Relaxed structures from a DFT study of the reaction CHC* → CH* + C* on Ru(0001) precovered with 5.9 I per nm²

They can include metastable forms and reference structures, such as a clean host or a free molecule. Learned potentials proposed many of the starting structures, and made any amorphous part.

A slab (I6Ru64), relaxed in rev-vdW-DF2 with the first 32 atoms held:
70
Lattice="10.8425 0 0 -5.4212 9.3898 0 0 0 22.5" pbc="T T F"
Ru 0 1.565 6
Ru 2.711 1.565 6
Ru 5.421 1.565 6
Ru 8.132 1.565 6
Ru -1.355 3.912 6
Ru 1.355 3.912 6
Ru 4.066 3.912 6
Ru 6.777 3.912 6
Ru -2.711 6.26 6
Ru 0 6.26 6
Ru 2.711 6.26 6
Ru 5.421 6.26 6
Ru -4.066 8.607 6
Ru -1.355 8.607 6
Ru 1.355 8.607 6
Ru 4.066 8.607 6
Ru 1.355 0.783 8.138
Ru 4.066 0.783 8.138
Ru 6.777 0.783 8.138
Ru 9.487 0.783 8.138
Ru 0 3.13 8.138
Ru 2.711 3.13 8.138
Ru 5.421 3.13 8.138
Ru 8.132 3.13 8.138
Ru -1.355 5.477 8.138
Ru 1.355 5.477 8.138
Ru 4.066 5.477 8.138
Ru 6.777 5.477 8.138
Ru -2.711 7.825 8.138
Ru 0 7.825 8.138
Ru 2.711 7.825 8.138
Ru 5.421 7.825 8.138
Ru 0.006 1.562 10.278
Ru 2.72 1.563 10.263
Ru 5.43 1.56 10.273
Ru 8.129 1.563 10.282
Ru -1.353 3.905 10.271
Ru 1.354 3.909 10.257
Ru 4.074 3.917 10.27
Ru 6.787 3.913 10.272
Ru 5.436 6.245 10.266
Ru -2.714 6.256 10.268
Ru 0.005 6.26 10.27
Ru 2.718 6.26 10.264
Ru -4.061 8.601 10.261
Ru -1.351 8.604 10.266
Ru 1.36 8.613 10.273
Ru 4.066 8.605 10.274
Ru 1.364 0.771 12.312
Ru 4.064 0.789 12.331
Ru 9.498 0.775 12.336
Ru 0.007 3.132 12.325
Ru 2.707 3.126 12.301
Ru 8.139 3.14 12.343
Ru 5.417 3.151 12.331
Ru -1.359 5.459 12.327
Ru 1.375 5.475 12.316
Ru 4.082 5.487 12.338
Ru 6.764 5.475 12.316
Ru -2.706 7.806 12.326
Ru -0.014 7.831 12.324
Ru 2.7 7.805 12.33
Ru 5.45 7.812 12.321
Ru 6.788 0.778 12.356
I 3.973 2.461 14.561
I -1.259 3.869 14.592
I 2.701 6.213 14.585
I -5.228 9.324 14.58
I -1.379 7.81 14.679
I 7.25 0.721 14.983
